Relaxed structures: Fm-3m Al(110) on Fm-3m Tl2PtCl6(110)

6 cells of Al(110) on 1 of Tl2PtCl6(110), with [1-1-1] along [1-10]; the film is strained by −0.5% and −0.5% in the plane and +0.6% along its normal. The learned potential PET-MAD placed the film on the substrate, for up to three pairs of terminations. DFT then relaxed up to 6 Å on each side of the interface, with the rest of the substrate held and the rest of the film rigid, and the same atoms of each slab alone.

The interface (54 Al, 36 Cl, 6 Pt and 12 Tl atoms), relaxed in r2SCAN+rVV10:
108
Lattice="6.8572 0 0 0 9.6976 0 0 0 48" pbc="T T F"
Cl 1.765 4.833 7.098
Cl 5.082 4.837 7.093
Pt 3.426 4.846 8.722
Cl 3.422 7.182 8.731
Tl 0.007 2.535 8.8
Cl 3.429 2.512 8.752
Tl 0.001 7.185 8.778
Cl 1.784 4.849 10.397
Cl 5.069 4.851 10.395
Cl 1.653 0.001 10.572
Cl 5.2 9.696 10.576
Pt 0 0 12.221
Cl 6.855 2.333 12.22
Tl 3.427 2.435 12.212
Tl 3.433 7.269 12.206
Cl 0.001 7.366 12.222
Cl 1.646 0 13.873
Cl 5.212 0 13.873
Cl 1.783 4.849 14.01
Cl 5.074 4.849 14.01
Tl 0 2.424 15.656
Cl 3.429 2.521 15.656
Pt 3.429 4.849 15.656
Cl 3.429 7.176 15.656
Tl 0 7.273 15.656
Cl 1.783 4.849 17.301
Cl 5.074 4.849 17.301
Cl 1.646 0 17.439
Cl 5.212 0 17.439
Pt 0 0 19.084
Cl 0 2.327 19.084
Tl 3.429 2.424 19.084
Tl 3.429 7.273 19.084
Cl 0 7.37 19.084
Cl 1.646 0 20.73
Cl 5.212 0 20.73
Cl 1.783 4.849 20.867
Cl 5.074 4.849 20.867
Tl 0.007 2.42 22.359
Tl 6.841 7.289 22.36
Cl 3.44 2.507 22.517
Pt 3.425 4.859 22.541
Cl 3.407 7.21 22.52
Cl 1.766 4.854 24.227
Cl 5.079 4.885 24.226
Cl 1.584 0.06 24.305
Cl 5.201 9.648 24.291
Tl 3.545 2.385 25.609
Tl 3.295 7.399 25.634
Pt 6.81 0.072 25.915
Cl 6.383 3.227 27.402
Cl 0.354 6.735 27.428
Cl 1.676 0.33 27.48
Cl 5.072 9.628 27.484
Al 6.763 2.697 29.5
Al 6.774 7.341 29.499
Al 4.532 0.933 29.635
Al 2.151 9.109 29.636
Al 2.233 4.245 29.692
Al 4.441 5.809 29.692
Al 6.769 0.175 30.957
Al 2.192 1.813 30.971
Al 4.501 3.361 31.011
Al 6.766 5.022 31.025
Al 2.176 6.69 31.016
Al 4.487 8.238 30.976
Al 4.477 0.975 32.448
Al 6.783 2.59 32.429
Al 2.208 4.22 32.44
Al 4.468 5.832 32.439
Al 6.75 7.462 32.43
Al 2.199 9.08 32.45
Al 6.765 0.178 33.819
Al 2.196 1.796 33.823
Al 4.487 3.413 33.82
Al 6.766 5.027 33.821
Al 2.189 6.641 33.821
Al 4.479 8.259 33.823
Al 4.48 0.987 35.256
Al 6.766 2.603 35.256
Al 2.194 4.219 35.256
Al 4.48 5.835 35.256
Al 6.766 7.452 35.256
Al 2.194 9.068 35.256
Al 6.766 0.177 36.7
Al 2.195 1.794 36.7
Al 4.481 3.41 36.7
Al 6.766 5.026 36.7
Al 2.195 6.642 36.7
Al 4.481 8.259 36.7
Al 4.48 0.984 38.077
Al 6.766 2.6 38.077
Al 2.194 4.217 38.077
Al 4.48 5.833 38.077
Al 6.766 7.449 38.077
Al 2.194 9.066 38.077
Al 6.76 0.172 39.551
Al 2.189 1.788 39.551
Al 4.474 3.405 39.551
Al 6.76 5.021 39.551
Al 2.189 6.637 39.551
Al 4.474 8.253 39.551
Al 4.474 0.982 40.883
Al 6.759 2.598 40.883
Al 2.188 4.214 40.883
Al 4.474 5.83 40.883
Al 6.759 7.447 40.883
Al 2.188 9.063 40.883

The slab of Fm-3m Tl2PtCl6(110) alone (36 Cl, 6 Pt and 12 Tl atoms), relaxed in r2SCAN+rVV10:
54
Lattice="6.8572 0 0 0 9.6976 0 0 0 33.6" pbc="T T F"
Cl 1.765 4.833 6.531
Cl 5.082 4.837 6.526
Tl 0.007 2.535 8.234
Cl 3.429 2.512 8.185
Pt 3.426 4.846 8.155
Tl 0.001 7.185 8.211
Cl 3.422 7.182 8.164
Cl 1.784 4.849 9.83
Cl 5.069 4.851 9.828
Cl 1.653 0.001 10.005
Cl 5.2 9.696 10.009
Tl 3.427 2.435 11.645
Tl 3.433 7.269 11.639
Pt 0 0 11.654
Cl 6.855 2.333 11.653
Cl 0.001 7.366 11.655
Cl 1.646 0 13.306
Cl 5.212 0 13.306
Cl 1.783 4.849 13.443
Cl 5.074 4.849 13.443
Tl 0 2.424 15.089
Cl 3.429 2.521 15.089
Pt 3.429 4.849 15.089
Cl 3.429 7.176 15.089
Tl 0 7.273 15.089
Cl 1.783 4.849 16.734
Cl 5.074 4.849 16.734
Cl 1.646 0 16.872
Cl 5.212 0 16.872
Pt 0 0 18.517
Cl 0 2.327 18.517
Tl 3.429 2.424 18.517
Tl 3.429 7.273 18.517
Cl 0 7.37 18.517
Cl 1.646 0 20.163
Cl 5.212 0 20.163
Cl 1.783 4.849 20.3
Cl 5.074 4.849 20.3
Cl 3.429 2.524 21.947
Cl 3.428 7.175 21.947
Tl 0.001 2.45 21.957
Pt 3.429 4.849 21.953
Tl 0 7.25 21.959
Cl 1.786 4.85 23.599
Cl 5.071 4.85 23.599
Cl 1.653 0 23.708
Cl 5.205 0 23.707
Tl 3.43 2.206 25.253
Cl 0 2.331 25.344
Cl 0.001 7.368 25.347
Tl 3.431 7.495 25.257
Pt 0 0.001 25.371
Cl 1.667 0.003 26.977
Cl 5.191 0.002 26.978

The strained slab of Fm-3m Al(110) alone (54 Al atoms), relaxed in r2SCAN+rVV10:
54
Lattice="6.8572 0 0 0 9.6976 0 0 0 25.6" pbc="T T F"
Al 4.478 1 7.162
Al 6.764 2.616 7.162
Al 2.192 4.232 7.163
Al 4.478 5.849 7.162
Al 6.764 7.465 7.162
Al 2.192 9.081 7.162
Al 6.764 0.193 8.539
Al 2.192 1.809 8.539
Al 4.478 3.425 8.54
Al 6.764 5.041 8.539
Al 2.192 6.658 8.54
Al 4.478 8.274 8.539
Al 4.478 1.001 9.954
Al 6.764 2.617 9.954
Al 2.193 4.234 9.954
Al 4.478 5.85 9.954
Al 6.764 7.466 9.954
Al 2.193 9.082 9.954
Al 6.765 0.194 11.345
Al 2.194 1.81 11.345
Al 4.48 3.427 11.345
Al 6.765 5.043 11.345
Al 2.194 6.659 11.345
Al 4.48 8.275 11.345
Al 4.481 1.004 12.791
Al 6.767 2.62 12.791
Al 2.195 4.236 12.791
Al 4.481 5.852 12.791
Al 6.767 7.468 12.791
Al 2.195 9.085 12.791
Al 6.767 0.194 14.235
Al 2.196 1.811 14.235
Al 4.481 3.427 14.235
Al 6.767 5.043 14.235
Al 2.196 6.659 14.235
Al 4.481 8.276 14.235
Al 4.481 1.001 15.613
Al 6.767 2.617 15.613
Al 2.195 4.234 15.613
Al 4.481 5.85 15.613
Al 6.767 7.466 15.613
Al 2.195 9.082 15.613
Al 6.761 0.189 17.087
Al 2.189 1.805 17.087
Al 4.475 3.421 17.087
Al 6.761 5.038 17.087
Al 2.189 6.654 17.087
Al 4.475 8.27 17.087
Al 4.474 0.998 18.418
Al 6.76 2.615 18.418
Al 2.189 4.231 18.418
Al 4.474 5.847 18.418
Al 6.76 7.463 18.418
Al 2.189 9.08 18.418
